Relaxed crystal structures

CaTiVCoCu (P4/nmm), relaxed in r2SCAN:
{"group": "P4/nmm", "origin": 2, "cell": {"a": 3.201, "c": 16.652}, "sites": [["Ca", "2c", 0.25, 0.25, 0.0993], ["Ti", "2c", 0.25, 0.25, 0.6345], ["V", "2c", 0.25, 0.25, 0.4639], ["Co", "2c", 0.25, 0.25, 0.2888], ["Cu", "2c", 0.25, 0.25, 0.7867]]}

CaTiVCoCu (Cmcm), relaxed in r2SCAN:
{"group": "Cmcm", "cell": {"a": 3.991, "b": 45.848, "c": 4.02}, "sites": [["V", "4c", 0, 0.0177, 0.25], ["V", "4c", 0, 0.4821, 0.25], ["Co", "4c", 0, 0.9519, 0.25], ["Co", "4c", 0, 0.548, 0.25], ["Ti", "4c", 0, 0.0844, 0.25], ["Ti", "4c", 0, 0.4144, 0.25], ["Ca", "4c", 0, 0.8498, 0.25], ["Cu", "4c", 0, 0.6731, 0.25], ["Cu", "4c", 0, 0.2979, 0.25], ["Ca", "4c", 0, 0.2224, 0.25]]}

TiVCo (P4/nmm), relaxed in r2SCAN:
{"group": "P4/nmm", "origin": 2, "cell": {"a": 2.891, "c": 9.701}, "sites": [["V", "2c", 0.25, 0.25, 0.0825], ["Co", "2c", 0.25, 0.25, 0.7774], ["Ti", "2c", 0.25, 0.25, 0.3989]]}

CaTiVCoCu (Cmcm), relaxed in r2SCAN:
{"group": "Cmcm", "cell": {"a": 4.004, "b": 48.634, "c": 4.006}, "sites": [["V", "4c", 0, 0.0167, 0.25], ["V", "4c", 0, 0.483, 0.25], ["Co", "4c", 0, 0.9548, 0.25], ["Co", "4c", 0, 0.545, 0.25], ["Ti", "4c", 0, 0.0802, 0.25], ["Ti", "4c", 0, 0.4185, 0.25], ["Cu", "4c", 0, 0.8837, 0.25], ["Cu", "4c", 0, 0.6165, 0.25], ["Ca", "4c", 0, 0.1618, 0.25], ["Ca", "4c", 0, 0.2784, 0.25]]}

CaTiVCoCu (Cmcm), relaxed in r2SCAN:
{"group": "Cmcm", "cell": {"a": 4.259, "b": 38.335, "c": 4.299}, "sites": [["V", "4c", 0, 0.0205, 0.25], ["V", "4c", 0, 0.4829, 0.25], ["Ti", "4c", 0, 0.9361, 0.25], ["Ti", "4c", 0, 0.5648, 0.25], ["Co", "4c", 0, 0.097, 0.25], ["Co", "4c", 0, 0.4028, 0.25], ["Ca", "4c", 0, 0.8517, 0.25], ["Cu", "4c", 0, 0.6366, 0.25], ["Cu", "4c", 0, 0.3, 0.25], ["Ca", "4c", 0, 0.2203, 0.25]]}

CaTiVCoCu (P-3m1), relaxed in r2SCAN:
{"group": "P-3m1", "cell": {"a": 4.139, "c": 26.027}, "sites": [["V", "2d", "1/3", "2/3", 0.0145], ["V", "2c", 0, 0, 0.0504], ["Co", "2d", "1/3", "2/3", 0.9181], ["Ti", "2d", "1/3", "2/3", 0.1165], ["Co", "2c", 0, 0, 0.1452], ["Ti", "2d", "1/3", "2/3", 0.8154], ["Cu", "2d", "1/3", "2/3", 0.2243], ["Cu", "2c", 0, 0, 0.2384], ["Ca", "2d", "1/3", "2/3", 0.6902], ["Ca", "2d", "1/3", "2/3", 0.4388]]}

CaTiVCoCu (R-3m), relaxed in r2SCAN:
{"group": "R-3m", "cell": {"a": 4.152, "c": 75.74}, "sites": [["V", "6c", 0, 0, 0.3391], ["V", "6c", 0, 0, 0.0175], ["Ti", "6c", 0, 0, 0.6977], ["Co", "6c", 0, 0, 0.3738], ["Ti", "6c", 0, 0, 0.0549], ["Co", "6c", 0, 0, 0.7305], ["Cu", "6c", 0, 0, 0.4064], ["Ca", "6c", 0, 0, 0.097], ["Ca", "6c", 0, 0, 0.4754], ["Cu", "6c", 0, 0, 0.1665]]}

CaTiVCoCu (Imm2), relaxed in r2SCAN:
{"group": "Imm2", "cell": {"a": 4.083, "b": 4.246, "c": 10.142}, "sites": [["Ca", "2a", 0, 0, 0], ["Ti", "2b", 0, 0.5, 0.2484], ["V", "2b", 0, 0.5, 0.7559], ["Co", "2a", 0, 0, 0.3609], ["Cu", "2a", 0, 0, 0.5991]]}

CaTiVCoCu (P3m1), relaxed in r2SCAN:
{"group": "P3m1", "cell": {"a": 4.151, "c": 25.89}, "sites": [["Ca", "1c", "2/3", "1/3", 0.5612], ["Ca", "1b", "1/3", "2/3", 0.6899], ["Cu", "1a", 0, 0, 0.7618], ["Cu", "1c", "2/3", "1/3", 0.7767], ["Ti", "1b", "1/3", "2/3", 0.8156], ["Co", "1a", 0, 0, 0.8554], ["Ti", "1c", "2/3", "1/3", 0.8842], ["Co", "1b", "1/3", "2/3", 0.9172], ["Ti", "1a", 0, 0, 0.9523], ["Co", "1c", "2/3", "1/3", 0.9863], ["Ti", "1b", "1/3", "2/3", 0.0197], ["Co", "1a", 0, 0, 0.0548], ["V", "1c", "2/3", "1/3", 0.0862], ["V", "1b", "1/3", "2/3", 0.1216], ["V", "1a", 0, 0, 0.1515], ["V", "1c", "2/3", "1/3", 0.1876], ["Cu", "1b", "1/3", "2/3", 0.2217], ["Cu", "1a", 0, 0, 0.2452], ["Ca", "1c", "2/3", "1/3", 0.3117], ["Ca", "1b", "1/3", "2/3", 0.4387]]}

CaTiVCoCu (P-3m1), relaxed in r2SCAN:
{"group": "P-3m1", "cell": {"a": 4.183, "c": 75.103}, "sites": [["V", "2d", "1/3", "2/3", 0.0065], ["V", "2c", 0, 0, 0.0176], ["V", "2d", "1/3", "2/3", 0.9708], ["V", "2d", "1/3", "2/3", 0.0419], ["V", "2c", 0, 0, 0.0521], ["V", "2d", "1/3", "2/3", 0.9357], ["Co", "2d", "1/3", "2/3", 0.0753], ["Ti", "2c", 0, 0, 0.0867], ["Co", "2d", "1/3", "2/3", 0.9014], ["Ti", "2d", "1/3", "2/3", 0.1098], ["Co", "2c", 0, 0, 0.1216], ["Ti", "2d", "1/3", "2/3", 0.867], ["Co", "2d", "1/3", "2/3", 0.1447], ["Ti", "2c", 0, 0, 0.1562], ["Co", "2d", "1/3", "2/3", 0.8318], ["Ti", "2d", "1/3", "2/3", 0.1794], ["Co", "2c", 0, 0, 0.1895], ["Ti", "2d", "1/3", "2/3", 0.797], ["Cu", "2d", "1/3", "2/3", 0.2161], ["Cu", "2c", 0, 0, 0.2216], ["Ca", "2d", "1/3", "2/3", 0.7539], ["Ca", "2d", "1/3", "2/3", 0.2921], ["Cu", "2c", 0, 0, 0.3166], ["Cu", "2d", "1/3", "2/3", 0.6833], ["Ca", "2d", "1/3", "2/3", 0.3411], ["Ca", "2d", "1/3", "2/3", 0.6137], ["Cu", "2c", 0, 0, 0.4106], ["Cu", "2d", "1/3", "2/3", 0.4107], ["Ca", "2d", "1/3", "2/3", 0.5647], ["Ca", "2d", "1/3", "2/3", 0.4791]]}

CaTiVCoCu (Imma), relaxed in r2SCAN:
{"group": "Imma", "cell": {"a": 4.183, "b": 4.173, "c": 83.391}, "sites": [["Ca", "4e", 0, 0.25, 0.1434], ["Ca", "4e", 0, 0.25, 0.2031], ["Ca", "4e", 0, 0.25, 0.6727], ["Ca", "4e", 0, 0.25, 0.7319], ["Ti", "4e", 0, 0.25, 0.062], ["Ti", "4e", 0, 0.25, 0.0982], ["Ti", "4e", 0, 0.25, 0.5621], ["Ti", "4e", 0, 0.25, 0.5986], ["V", "4e", 0, 0.25, 0.0268], ["V", "4e", 0, 0.25, 0.4914], ["V", "4e", 0, 0.25, 0.5268], ["V", "4e", 0, 0.25, 0.9914], ["Co", "4e", 0, 0.25, 0.4198], ["Co", "4e", 0, 0.25, 0.4561], ["Co", "4e", 0, 0.25, 0.9198], ["Co", "4e", 0, 0.25, 0.9561], ["Cu", "4e", 0, 0.25, 0.2421], ["Cu", "4e", 0, 0.25, 0.3825], ["Cu", "4e", 0, 0.25, 0.6334], ["Cu", "4e", 0, 0.25, 0.8825]]}
